Relaxed structures from a DFT study of these cases:
- RuO4 adsorbed on a full inhibitor layer of 1,2,4-triazole (bound by triazole + NH2* → C2H2N3* + NH3; 3.4 per nm²) on amorphous Si3N4 with 4.3 NH2 and 4.3 NH per nm²
- the reaction [C2HN3]H* + RuO4 → [C2HN3]ORuO2(OH)* at a full inhibitor layer of 1,2,4-triazole (bound by triazole + NH2* → C2H2N3* + NH3; 3.4 per nm²) on amorphous Si3N4 with 4.3 NH2 and 4.3 NH per nm²
- the reaction RuO4 → RuO4* (in which the surface's Si-N bond parts) at a full inhibitor layer of 1,2,4-triazole (bound by triazole + NH2* → C2H2N3* + NH3; 3.4 per nm²) on amorphous Si3N4 with 4.3 NH2 and 4.3 NH per nm²
- RuO4 adsorbed on a full inhibitor layer of 1,2,4-triazole (bound by triazole + NH2* → C2H2N3* + NH3; 3.4 per nm²), less one molecule per cell, on amorphous Si3N4 with 4.3 NH2 and 4.3 NH per nm²
- the reaction [C2HN3]H* + RuO4 → [C2HN3]ORuO2(OH)* at a full inhibitor layer of 1,2,4-triazole (bound by triazole + NH2* → C2H2N3* + NH3; 3.4 per nm²), less one molecule per cell, on amorphous Si3N4 with 4.3 NH2 and 4.3 NH per nm²
- the reaction RuO4 → RuO4* (in which the surface's Si-N bond parts) at a full inhibitor layer of 1,2,4-triazole (bound by triazole + NH2* → C2H2N3* + NH3; 3.4 per nm²), less one molecule per cell, on amorphous Si3N4 with 4.3 NH2 and 4.3 NH per nm²

They can include metastable forms and reference structures, such as a clean host or a free molecule. Learned potentials proposed many of the starting structures, and made any amorphous part.

A slab (C8H28N54O4RuSi31), relaxed in r2SCAN+rVV10 with the first 39 atoms held:
126
Lattice="10.7284 0 0 0.5929 10.8538 0 0 0 25" pbc="T T F"
H 2.188 4.547 6
H 5.754 2.33 6.18
H 10.494 4.261 6.169
H 3.997 7.335 6.398
H 6.981 8.052 6.418
H 3.483 2.948 6.589
H 6.258 10.457 6.727
H 5.228 4.859 6.786
Si 1.007 4.577 6.898
H 1.956 8.568 7.009
H 10.335 1.802 7.179
N 3.734 6.919 7.282
Si 5.192 1.868 7.478
N 3.711 2.662 7.536
N 8.811 6.255 7.483
H 2.967 10.382 7.474
N 5.474 0.144 7.553
H 8.732 0.884 7.606
H 11.187 8.916 7.608
N 0.959 6.191 7.706
Si 7.428 7.49 7.714
N 8.138 0.096 7.828
Si 4.791 5.75 7.882
Si 2.231 7.385 7.867
N 10.335 8.554 8.019
N 1.193 3.546 8.275
Si 10.277 6.88 8.401
N 3.258 10.443 8.433
Si 10.619 2.415 8.501
N 6.178 6.616 8.522
Si 6.697 0.455 8.707
N 6.376 2.136 8.839
Si 2.889 3.427 8.774
Si 9.291 9.658 8.783
Si 8.696 4.95 8.914
N 7.897 8.588 8.904
N 9.094 3.269 8.985
N 3.942 4.813 9.137
N 2.371 7.853 9.543
Si 2.264 0.799 9.613
N 0.546 1.153 9.574
Si 3.478 9.262 9.635
Si 7.487 3.029 9.846
N 9.802 5.958 9.785
N 7.274 4.74 9.893
N 3.082 2.267 9.996
N 4.978 8.641 10.019
Si 6.636 8.924 10.032
Si 6.425 6.2 10.217
N 7.109 10.534 10.335
N 9.655 10.548 10.302
Si 3.945 5.082 10.829
N 3.421 10.565 10.8
Si 10.529 0.28 10.911
Si 1.969 7.073 11.104
N 7.032 7.597 11.087
N 5.014 6.288 11.244
N 2.321 5.343 11.296
N 7.742 2.448 11.477
Si 10.029 5.763 11.451
Si 8.439 10.346 11.492
Si 3.661 2.456 11.616
N 4.658 3.791 11.641
Si 4.703 7.945 11.629
N 0.976 9.698 11.623
N 11.111 7.062 11.737
N 10.52 4.128 11.84
N 3.037 7.998 12.133
N 4.739 1.255 12.183
Si 4.369 10.702 12.247
N 10.463 1.374 12.294
Si 9.398 2.796 12.33
Si 1.44 4.244 12.33
N 8.98 8.865 12.304
Si 10.652 8.581 12.424
Si 6.438 1.691 12.517
N 8.697 6.026 12.49
Si 7.958 7.53 12.489
N 2.213 2.708 12.566
H 4.935 4.058 12.6
N 5.284 9.282 12.597
N 7.381 0.341 12.907
Si 2.144 9.351 12.872
Si 1.279 1.394 13.204
H 8.598 5.326 13.226
N 2.94 10.84 13.304
H 5.514 9.172 13.579
H 7.779 10.541 13.667
N 8.943 3.374 13.859
N 1.471 5.047 13.939
N 0.855 8.793 13.876
N 6.189 2.483 14.116
H 3.473 5.771 14.131
N 7.205 7.645 14.101
N 5.498 3.642 14.33
H 9.682 3.868 14.368
H 8.338 2.875 14.487
H 6.611 5.64 14.54
C 2.498 5.644 14.579
H 0.95 8.122 14.626
N 0.39 5.073 14.775
N 0.811 1.734 14.863
C 6.763 6.648 14.901
N 7.294 8.788 14.864
O 3.725 8.47 15.006
H 9.613 0.853 15.127
C 6.371 1.894 15.327
H 6.881 0.951 15.451
C 10.444 1.374 15.578
C 5.325 3.669 15.644
N 1.714 2.312 15.72
N 2.145 6.061 15.782
C 0.846 5.68 15.854
O 4.736 10.814 16.029
H 4.815 4.484 16.136
N 6.557 7.068 16.133
C 6.902 8.377 16.058
N 5.854 2.615 16.3
Ru 3.691 9.527 16.334
O 2.128 10.096 16.569
H 10.948 5.851 16.716
N 10.564 1.717 16.839
C 1.075 2.281 16.873
H 6.871 9.048 16.904
O 4.2 8.719 17.715
H 1.518 2.684 17.771

A slab (C8H28N54O4RuSi31), relaxed in r2SCAN+rVV10 with the first 39 atoms held:
126
Lattice="10.7284 0 0 0.5929 10.8538 0 0 0 25" pbc="T T F"
H 2.188 4.547 6
H 5.754 2.33 6.18
H 10.494 4.261 6.169
H 3.997 7.335 6.398
H 6.981 8.052 6.418
H 3.483 2.948 6.589
H 6.258 10.457 6.727
H 5.228 4.859 6.786
Si 1.007 4.577 6.898
H 1.956 8.568 7.009
H 10.335 1.802 7.179
N 3.734 6.919 7.282
Si 5.192 1.868 7.478
N 3.711 2.662 7.536
N 8.811 6.255 7.483
H 2.967 10.382 7.474
N 5.474 0.144 7.553
H 8.732 0.884 7.606
H 11.187 8.916 7.608
N 0.959 6.191 7.706
Si 7.428 7.49 7.714
N 8.138 0.096 7.828
Si 4.791 5.75 7.882
Si 2.231 7.385 7.867
N 10.335 8.554 8.019
N 1.193 3.546 8.275
Si 10.277 6.88 8.401
N 3.258 10.443 8.433
Si 10.619 2.415 8.501
N 6.178 6.616 8.522
Si 6.697 0.455 8.707
N 6.376 2.136 8.839
Si 2.889 3.427 8.774
Si 9.291 9.658 8.783
Si 8.696 4.95 8.914
N 7.897 8.588 8.904
N 9.094 3.269 8.985
N 3.942 4.813 9.137
N 2.371 7.853 9.543
Si 2.26 0.799 9.612
N 0.54 1.149 9.573
Si 3.478 9.263 9.641
Si 7.488 3.03 9.846
N 9.804 5.956 9.783
N 7.273 4.74 9.891
N 3.078 2.267 9.995
N 4.976 8.651 10.041
Si 6.632 8.922 10.033
Si 6.418 6.198 10.214
N 7.109 10.531 10.34
N 9.654 10.53 10.314
Si 3.943 5.086 10.823
N 3.413 10.569 10.803
Si 10.529 0.276 10.915
Si 1.972 7.079 11.107
N 7.03 7.594 11.086
N 5.002 6.297 11.214
N 2.319 5.349 11.282
Si 10.034 5.762 11.448
N 7.75 2.453 11.48
Si 8.432 10.337 11.5
Si 3.664 2.464 11.611
N 4.662 3.799 11.637
N 0.972 9.699 11.639
N 11.11 7.068 11.731
Si 4.703 7.937 11.658
N 10.527 4.128 11.834
N 4.741 1.263 12.179
N 3.032 8 12.151
Si 4.369 10.709 12.243
N 10.47 1.376 12.293
Si 9.41 2.8 12.333
Si 1.445 4.256 12.321
Si 10.646 8.577 12.428
N 8.965 8.863 12.352
Si 6.435 1.715 12.519
N 8.71 6.025 12.487
Si 7.943 7.511 12.486
N 2.219 2.722 12.564
H 4.904 4.06 12.608
N 5.282 9.291 12.609
N 7.383 0.36 12.909
Si 2.139 9.355 12.893
Si 1.287 1.41 13.199
H 8.559 5.319 13.207
N 2.94 10.852 13.306
H 5.429 9.153 13.603
H 7.734 10.582 13.662
N 8.982 3.373 13.87
N 1.495 5.083 13.915
N 0.837 8.795 13.89
N 6.189 2.494 14.123
H 3.563 5.598 14.112
N 7.138 7.581 14.07
N 5.317 3.525 14.339
N 5.954 6.935 14.313
H 9.701 3.91 14.359
H 8.377 2.897 14.515
C 2.578 5.563 14.559
H 0.958 8.103 14.618
N 0.419 5.21 14.747
N 0.815 1.776 14.856
H 9.774 0.625 15.158
O 3.393 8.626 15.162
C 6.462 1.94 15.336
C 7.704 7.883 15.264
H 8.659 8.384 15.346
H 7.126 1.101 15.466
O 5.469 10.384 15.5
C 10.512 1.286 15.586
C 5.135 3.516 15.647
C 5.894 6.911 15.636
N 1.594 2.549 15.677
C 0.936 5.751 15.835
N 2.27 5.991 15.771
H 4.468 4.21 16.134
H 5.044 6.498 16.158
N 5.83 2.562 16.307
N 6.95 7.482 16.266
Ru 4.106 9.706 16.254
O 2.413 0.042 16.688
H 0.329 5.971 16.701
N 10.558 1.717 16.827
C 0.954 2.483 16.828
O 4.575 8.875 17.635
H 1.315 3.001 17.703

A slab (C8H28N54O4RuSi31), relaxed in r2SCAN+rVV10 with the first 39 atoms held:
126
Lattice="10.7284 0 0 0.5929 10.8538 0 0 0 25" pbc="T T F"
H 2.188 4.547 6
H 5.754 2.33 6.18
H 10.494 4.261 6.169
H 3.997 7.335 6.398
H 6.981 8.052 6.418
H 3.483 2.948 6.589
H 6.258 10.457 6.727
H 5.228 4.859 6.786
Si 1.007 4.577 6.898
H 1.956 8.568 7.009
H 10.335 1.802 7.179
N 3.734 6.919 7.282
Si 5.192 1.868 7.478
N 3.711 2.662 7.536
N 8.811 6.255 7.483
H 2.967 10.382 7.474
N 5.474 0.144 7.553
H 8.732 0.884 7.606
H 11.187 8.916 7.608
N 0.959 6.191 7.706
Si 7.428 7.49 7.714
N 8.138 0.096 7.828
Si 4.791 5.75 7.882
Si 2.231 7.385 7.867
N 10.335 8.554 8.019
N 1.193 3.546 8.275
Si 10.277 6.88 8.401
N 3.258 10.443 8.433
Si 10.619 2.415 8.501
N 6.178 6.616 8.522
Si 6.697 0.455 8.707
N 6.376 2.136 8.839
Si 2.889 3.427 8.774
Si 9.291 9.658 8.783
Si 8.696 4.95 8.914
N 7.897 8.588 8.904
N 9.094 3.269 8.985
N 3.942 4.813 9.137
N 2.371 7.853 9.543
Si 2.264 0.8 9.611
N 0.547 1.153 9.572
Si 3.478 9.263 9.634
Si 7.488 3.029 9.847
N 9.8 5.957 9.788
N 7.273 4.739 9.893
N 3.084 2.267 9.994
N 4.978 8.643 10.025
Si 6.637 8.921 10.034
Si 6.425 6.2 10.218
N 7.107 10.532 10.335
N 9.654 10.551 10.302
Si 3.943 5.084 10.828
N 3.422 10.566 10.797
Si 10.533 0.277 10.908
Si 1.964 7.074 11.105
N 7.039 7.592 11.084
N 5.012 6.291 11.245
N 2.318 5.344 11.292
N 7.746 2.452 11.482
Si 10.022 5.762 11.456
Si 8.437 10.348 11.491
Si 3.663 2.457 11.613
N 4.66 3.794 11.64
Si 4.692 7.947 11.631
N 0.98 9.692 11.61
N 11.106 7.061 11.739
N 10.513 4.129 11.854
N 3.03 7.994 12.142
N 4.74 1.254 12.177
Si 4.368 10.7 12.244
N 10.473 1.368 12.293
Si 9.404 2.785 12.343
Si 1.439 4.246 12.328
N 8.976 8.869 12.304
Si 10.647 8.585 12.414
Si 6.439 1.693 12.514
N 8.69 6.026 12.5
Si 7.954 7.534 12.493
N 2.216 2.714 12.561
H 4.943 4.062 12.595
N 5.274 9.275 12.609
N 7.381 0.343 12.906
Si 2.14 9.356 12.875
Si 1.287 1.4 13.201
H 8.618 5.354 13.261
N 2.941 10.842 13.295
H 5.401 9.15 13.609
H 7.768 10.538 13.659
N 8.966 3.317 13.894
N 1.479 5.059 13.934
N 0.837 8.813 13.867
N 6.181 2.478 14.114
H 3.484 5.781 14.098
N 7.189 7.654 14.097
N 5.519 3.652 14.332
H 9.698 3.824 14.397
H 8.404 2.768 14.522
H 6.549 5.654 14.497
C 2.512 5.664 14.553
H 0.895 8.173 14.647
N 0.401 5.107 14.775
N 0.865 1.744 14.872
C 6.672 6.665 14.861
N 7.217 8.802 14.855
O 3.633 8.56 15.115
H 9.85 0.572 15.276
C 6.289 1.849 15.314
H 6.77 0.889 15.432
C 5.29 3.649 15.638
C 10.659 1.17 15.672
N 1.781 2.384 15.672
N 2.165 6.11 15.747
C 0.864 5.737 15.837
C 6.712 8.405 16.01
H 4.79 4.47 16.131
N 6.359 7.097 16.066
N 5.753 2.558 16.285
H 10.972 5.939 16.697
Ru 3.135 8.874 16.711
H 6.603 9.085 16.843
N 0.166 1.428 16.939
C 1.306 2.172 16.882
O 1.459 8.785 16.855
O 3.601 10.448 17.074
H 1.8 2.565 17.757
O 3.898 7.852 17.801

A slab (C8H28N54O4RuSi31), relaxed in r2SCAN+rVV10 with the first 39 atoms held:
126
Lattice="10.7284 0 0 0.5929 10.8538 0 0 0 25" pbc="T T F"
H 2.188 4.547 6
H 5.754 2.33 6.18
H 10.494 4.261 6.169
H 3.997 7.335 6.398
H 6.981 8.052 6.418
H 3.483 2.948 6.589
H 6.258 10.457 6.727
H 5.228 4.859 6.786
Si 1.007 4.577 6.898
H 1.956 8.568 7.009
H 10.335 1.802 7.179
N 3.734 6.919 7.282
Si 5.192 1.868 7.478
N 3.711 2.662 7.536
N 8.811 6.255 7.483
H 2.967 10.382 7.474
N 5.474 0.144 7.553
H 8.732 0.884 7.606
H 11.187 8.916 7.608
N 0.959 6.191 7.706
Si 7.428 7.49 7.714
N 8.138 0.096 7.828
Si 4.791 5.75 7.882
Si 2.231 7.385 7.867
N 10.335 8.554 8.019
N 1.193 3.546 8.275
Si 10.277 6.88 8.401
N 3.258 10.443 8.433
Si 10.619 2.415 8.501
N 6.178 6.616 8.522
Si 6.697 0.455 8.707
N 6.376 2.136 8.839
Si 2.889 3.427 8.774
Si 9.291 9.658 8.783
Si 8.696 4.95 8.914
N 7.897 8.588 8.904
N 9.094 3.269 8.985
N 3.942 4.813 9.137
N 2.371 7.853 9.543
Si 2.265 0.799 9.612
N 0.547 1.15 9.565
Si 3.481 9.26 9.63
Si 7.489 3.029 9.848
N 9.8 5.961 9.788
N 7.272 4.739 9.891
N 3.078 2.27 10.001
N 4.978 8.633 10.012
Si 6.634 8.923 10.032
Si 6.425 6.201 10.218
N 7.104 10.533 10.334
N 9.647 10.554 10.3
Si 3.943 5.087 10.828
N 3.426 10.562 10.796
Si 10.529 0.278 10.897
Si 1.966 7.077 11.108
N 7.035 7.597 11.087
N 5.013 6.291 11.245
N 2.317 5.344 11.289
N 7.747 2.454 11.484
Si 10.022 5.763 11.455
Si 8.434 10.346 11.49
Si 3.661 2.46 11.621
N 4.656 3.798 11.644
Si 4.702 7.948 11.629
N 0.977 9.683 11.577
N 11.109 7.061 11.749
N 10.513 4.129 11.846
N 3.036 8 12.145
N 4.743 1.263 12.185
Si 4.374 10.708 12.24
N 10.476 1.365 12.28
Si 9.409 2.784 12.342
Si 1.435 4.245 12.323
N 8.976 8.869 12.311
Si 10.649 8.588 12.417
Si 6.444 1.697 12.52
N 8.678 6.016 12.485
Si 7.956 7.528 12.493
N 2.216 2.719 12.581
H 4.941 4.064 12.599
N 5.273 9.286 12.589
Si 2.141 9.383 12.835
N 7.381 0.342 12.905
Si 1.282 1.399 13.21
H 8.665 5.388 13.286
N 2.947 10.85 13.29
H 5.621 9.224 13.541
H 7.772 10.544 13.663
N 0.852 8.863 13.85
N 8.986 3.309 13.9
N 1.455 5.063 13.926
N 6.202 2.468 14.127
N 7.174 7.622 14.089
H 3.522 5.487 14.25
N 5.5 3.615 14.36
H 9.697 3.858 14.383
H 6.627 5.594 14.489
H 8.474 2.737 14.552
N 0.317 5.315 14.643
C 2.504 5.552 14.607
H 0.921 8.331 14.702
C 6.649 6.62 14.83
N 7.049 8.787 14.812
N 0.782 1.706 14.865
H 9.877 0.35 15.156
C 6.387 1.857 15.327
H 6.919 0.924 15.44
C 10.558 1.067 15.593
N 1.513 2.501 15.713
C 5.326 3.617 15.674
C 0.774 5.929 15.724
N 2.124 6.104 15.745
C 6.454 8.387 15.923
N 6.184 7.059 15.983
H 4.818 4.424 16.183
N 5.859 2.554 16.311
H 2.143 7.653 16.597
O 10.669 6.314 16.68
O 9.647 9.009 16.688
H 6.213 9.079 16.716
N 10.613 1.42 16.857
C 0.926 2.298 16.876
O 1.711 8.458 16.981
Ru 10.709 8.034 17.548
H 1.26 2.8 17.771
O 10.781 7.794 19.198

A slab (C6H28N52O4RuSi31), relaxed in r2SCAN+rVV10 with the first 39 atoms held:
122
Lattice="10.7284 0 0 0.5929 10.8538 0 0 0 25" pbc="T T F"
H 2.188 4.547 6
H 5.754 2.33 6.18
H 10.494 4.261 6.169
H 3.997 7.335 6.398
H 6.981 8.052 6.418
H 3.483 2.948 6.589
H 6.258 10.457 6.727
H 5.228 4.859 6.786
Si 1.007 4.577 6.898
H 1.956 8.568 7.009
H 10.335 1.802 7.179
N 3.734 6.919 7.282
Si 5.192 1.868 7.478
N 3.711 2.662 7.536
N 8.811 6.255 7.483
H 2.967 10.382 7.474
N 5.474 0.144 7.553
H 8.732 0.884 7.606
H 11.187 8.916 7.608
N 0.959 6.191 7.706
Si 7.428 7.49 7.714
N 8.138 0.096 7.828
Si 4.791 5.75 7.882
Si 2.231 7.385 7.867
N 10.335 8.554 8.019
N 1.193 3.546 8.275
Si 10.277 6.88 8.401
N 3.258 10.443 8.433
Si 10.619 2.415 8.501
N 6.178 6.616 8.522
Si 6.697 0.455 8.707
N 6.376 2.136 8.839
Si 2.889 3.427 8.774
Si 9.291 9.658 8.783
Si 8.696 4.95 8.914
N 7.897 8.588 8.904
N 9.094 3.269 8.985
N 3.942 4.813 9.137
N 2.371 7.853 9.543
Si 2.258 0.8 9.612
N 0.536 1.137 9.56
Si 3.483 9.261 9.637
Si 7.501 3.027 9.843
N 9.801 5.958 9.787
N 7.271 4.738 9.886
N 3.064 2.271 10.009
N 4.982 8.654 10.047
Si 6.641 8.92 10.038
Si 6.419 6.195 10.211
N 7.103 10.531 10.347
N 9.643 10.514 10.321
Si 3.924 5.1 10.817
N 3.417 10.568 10.803
Si 10.524 0.264 10.899
Si 1.959 7.08 11.107
N 7.042 7.586 11.085
N 5 6.298 11.208
N 2.299 5.349 11.276
N 7.799 2.456 11.458
Si 10.023 5.758 11.453
Si 8.42 10.351 11.522
Si 3.663 2.458 11.63
N 4.628 3.807 11.609
N 0.965 9.683 11.619
N 11.098 7.066 11.741
Si 4.702 7.935 11.657
N 10.514 4.127 11.85
N 4.748 1.27 12.223
N 3.03 7.992 12.153
Si 4.388 10.709 12.239
N 10.494 1.359 12.271
Si 9.421 2.769 12.317
Si 1.435 4.254 12.329
Si 10.637 8.576 12.44
N 8.953 8.87 12.391
H 5.127 4.022 12.471
N 8.692 6.014 12.494
Si 7.932 7.51 12.502
Si 6.46 1.79 12.56
N 2.217 2.725 12.597
N 5.274 9.278 12.633
N 7.396 0.404 12.907
Si 2.139 9.359 12.855
Si 1.288 1.396 13.202
H 8.652 5.402 13.302
N 2.945 10.84 13.29
H 5.282 9.115 13.636
H 7.844 10.71 13.745
N 6.185 2.913 13.805
N 9.025 3.209 13.927
N 1.477 5.092 13.915
N 0.86 8.806 13.883
H 3.549 5.575 14.123
N 7.078 7.546 14.063
H 6.944 3.468 14.173
N 5.899 6.87 14.268
H 5.397 2.799 14.427
H 9.725 3.791 14.39
H 8.706 2.487 14.559
C 2.556 5.586 14.554
H 0.98 8.127 14.624
N 0.386 5.284 14.714
N 0.77 1.661 14.872
H 9.99 0.169 15.126
C 7.468 8.074 15.245
O 3.979 1.592 15.423
H 8.374 8.651 15.356
C 10.568 0.965 15.572
C 5.668 7.056 15.558
O 4.386 9.739 15.578
N 1.348 2.571 15.714
N 2.233 6.095 15.728
O 6.248 0.13 15.838
C 0.894 5.877 15.78
H 4.777 6.675 16.039
Ru 4.599 0.231 16.207
N 6.608 7.79 16.205
H 11.006 6.161 16.62
N 10.501 1.38 16.819
C 0.715 2.361 16.852
H 0.94 2.937 17.736
O 4.348 0.364 17.862

A slab (C6H28N52O4RuSi31), relaxed in r2SCAN+rVV10 with the first 39 atoms held:
122
Lattice="10.7284 0 0 0.5929 10.8538 0 0 0 25" pbc="T T F"
H 2.188 4.547 6
H 5.754 2.33 6.18
H 10.494 4.261 6.169
H 3.997 7.335 6.398
H 6.981 8.052 6.418
H 3.483 2.948 6.589
H 6.258 10.457 6.727
H 5.228 4.859 6.786
Si 1.007 4.577 6.898
H 1.956 8.568 7.009
H 10.335 1.802 7.179
N 3.734 6.919 7.282
Si 5.192 1.868 7.478
N 3.711 2.662 7.536
N 8.811 6.255 7.483
H 2.967 10.382 7.474
N 5.474 0.144 7.553
H 8.732 0.884 7.606
H 11.187 8.916 7.608
N 0.959 6.191 7.706
Si 7.428 7.49 7.714
N 8.138 0.096 7.828
Si 4.791 5.75 7.882
Si 2.231 7.385 7.867
N 10.335 8.554 8.019
N 1.193 3.546 8.275
Si 10.277 6.88 8.401
N 3.258 10.443 8.433
Si 10.619 2.415 8.501
N 6.178 6.616 8.522
Si 6.697 0.455 8.707
N 6.376 2.136 8.839
Si 2.889 3.427 8.774
Si 9.291 9.658 8.783
Si 8.696 4.95 8.914
N 7.897 8.588 8.904
N 9.094 3.269 8.985
N 3.942 4.813 9.137
N 2.371 7.853 9.543
Si 2.264 0.798 9.614
N 0.544 1.142 9.562
Si 3.484 9.262 9.634
Si 7.499 3.023 9.844
N 9.8 5.959 9.787
N 7.272 4.736 9.888
N 3.069 2.269 10.006
N 4.981 8.635 10.022
Si 6.641 8.922 10.036
Si 6.425 6.193 10.213
N 7.102 10.533 10.339
N 9.646 10.538 10.31
Si 3.931 5.095 10.826
N 3.433 10.565 10.802
Si 10.53 0.265 10.896
Si 1.959 7.079 11.107
N 7.048 7.584 11.075
N 5.017 6.287 11.249
N 2.309 5.349 11.297
Si 10.025 5.757 11.449
N 7.788 2.444 11.459
Si 8.424 10.367 11.509
Si 3.663 2.453 11.627
N 4.636 3.796 11.606
Si 4.699 7.943 11.63
N 0.978 9.682 11.605
N 11.101 7.063 11.747
N 10.511 4.125 11.851
N 3.036 7.995 12.139
N 4.743 1.267 12.229
Si 4.389 10.707 12.249
N 10.492 1.355 12.275
Si 9.414 2.764 12.313
Si 1.433 4.25 12.34
N 8.965 8.878 12.332
Si 10.641 8.587 12.427
H 5.121 3.988 12.482
N 8.682 6.011 12.487
Si 7.953 7.527 12.483
Si 6.453 1.769 12.569
N 2.217 2.72 12.594
N 5.295 9.276 12.594
N 7.385 0.382 12.918
Si 2.143 9.356 12.856
Si 1.29 1.386 13.2
N 2.949 10.833 13.3
H 8.765 5.485 13.351
H 5.555 9.17 13.568
H 7.819 10.626 13.717
N 6.164 2.898 13.824
N 8.991 3.188 13.918
N 1.411 5.075 13.942
N 0.855 8.817 13.872
N 7.164 7.569 14.085
H 6.977 3.343 14.231
H 3.422 5.72 14.267
H 9.682 3.783 14.382
H 6.387 5.597 14.375
H 8.719 2.439 14.54
H 5.457 2.654 14.507
C 2.409 5.657 14.637
H 0.953 8.162 14.636
N 10.995 5.194 14.683
C 6.64 6.553 14.814
N 0.802 1.684 14.869
N 7.376 8.629 14.934
H 9.785 0.482 15.144
O 3.809 8.472 15.056
C 10.495 1.171 15.579
N 1.56 2.455 15.71
O 4.381 0.013 15.753
C 0.666 5.832 15.768
N 1.982 6.151 15.786
N 6.503 6.886 16.08
C 6.972 8.16 16.101
Ru 3.904 9.661 16.261
H 10.709 6.075 16.566
O 2.382 10.303 16.558
N 10.511 1.598 16.822
C 0.901 2.373 16.851
H 7.023 8.758 16.998
H 1.238 2.895 17.733
O 4.481 8.974 17.681

A slab (C6H28N52O4RuSi31), relaxed in r2SCAN+rVV10 with the first 39 atoms held:
122
Lattice="10.7284 0 0 0.5929 10.8538 0 0 0 25" pbc="T T F"
H 2.188 4.547 6
H 5.754 2.33 6.18
H 10.494 4.261 6.169
H 3.997 7.335 6.398
H 6.981 8.052 6.418
H 3.483 2.948 6.589
H 6.258 10.457 6.727
H 5.228 4.859 6.786
Si 1.007 4.577 6.898
H 1.956 8.568 7.009
H 10.335 1.802 7.179
N 3.734 6.919 7.282
Si 5.192 1.868 7.478
N 3.711 2.662 7.536
N 8.811 6.255 7.483
H 2.967 10.382 7.474
N 5.474 0.144 7.553
H 8.732 0.884 7.606
H 11.187 8.916 7.608
N 0.959 6.191 7.706
Si 7.428 7.49 7.714
N 8.138 0.096 7.828
Si 4.791 5.75 7.882
Si 2.231 7.385 7.867
N 10.335 8.554 8.019
N 1.193 3.546 8.275
Si 10.277 6.88 8.401
N 3.258 10.443 8.433
Si 10.619 2.415 8.501
N 6.178 6.616 8.522
Si 6.697 0.455 8.707
N 6.376 2.136 8.839
Si 2.889 3.427 8.774
Si 9.291 9.658 8.783
Si 8.696 4.95 8.914
N 7.897 8.588 8.904
N 9.094 3.269 8.985
N 3.942 4.813 9.137
N 2.371 7.853 9.543
Si 2.259 0.798 9.612
N 0.537 1.14 9.566
Si 3.485 9.262 9.638
Si 7.499 3.026 9.845
N 9.802 5.958 9.789
N 7.272 4.738 9.888
N 3.071 2.267 10
N 4.981 8.647 10.042
Si 6.639 8.919 10.039
Si 6.419 6.195 10.211
N 7.103 10.531 10.344
N 9.644 10.518 10.321
Si 3.925 5.102 10.816
N 3.421 10.568 10.804
Si 10.524 0.265 10.902
Si 1.959 7.083 11.108
N 7.046 7.583 11.083
N 5.002 6.297 11.211
N 2.301 5.351 11.279
N 7.794 2.456 11.463
Si 10.026 5.76 11.455
Si 8.419 10.355 11.519
Si 3.668 2.457 11.617
N 4.631 3.807 11.605
N 0.966 9.685 11.622
N 11.099 7.069 11.745
Si 4.703 7.935 11.658
N 10.515 4.126 11.85
N 4.747 1.274 12.219
N 3.031 7.995 12.154
Si 4.391 10.712 12.244
N 10.489 1.358 12.281
Si 9.418 2.771 12.317
Si 1.439 4.246 12.321
Si 10.638 8.58 12.443
N 8.953 8.872 12.39
H 5.116 4.022 12.474
N 8.704 6.021 12.508
Si 7.934 7.511 12.501
Si 6.452 1.786 12.567
N 2.218 2.714 12.573
N 5.287 9.285 12.605
N 7.397 0.404 12.911
Si 2.141 9.363 12.858
Si 1.294 1.389 13.192
H 8.624 5.377 13.287
N 2.955 10.835 13.302
H 5.41 9.172 13.604
H 7.781 10.676 13.712
N 6.173 2.898 13.824
N 9.011 3.233 13.917
N 1.495 5.066 13.917
N 0.86 8.811 13.887
H 3.538 5.68 14.052
N 7.066 7.562 14.06
H 6.911 3.489 14.177
N 5.86 6.934 14.247
H 9.727 3.789 14.388
H 8.654 2.527 14.546
H 5.389 2.794 14.452
C 2.565 5.621 14.52
H 0.978 8.139 14.633
N 0.429 5.174 14.764
N 0.837 1.706 14.867
O 5.897 10.762 15.083
H 9.857 0.473 15.208
C 7.438 8.109 15.24
H 8.362 8.657 15.361
C 5.596 7.162 15.527
C 10.6 1.136 15.627
N 1.649 2.443 15.686
N 2.257 6.094 15.714
C 0.939 5.788 15.817
H 4.684 6.811 15.992
N 6.543 7.879 16.181
Ru 4.527 0.415 16.506
O 4.513 2.101 16.531
O 3.537 10.704 16.522
H 0.339 6.021 16.684
N 10.717 1.486 16.89
C 1.091 2.281 16.872
H 1.492 2.761 17.752
O 5.946 10.697 17.85
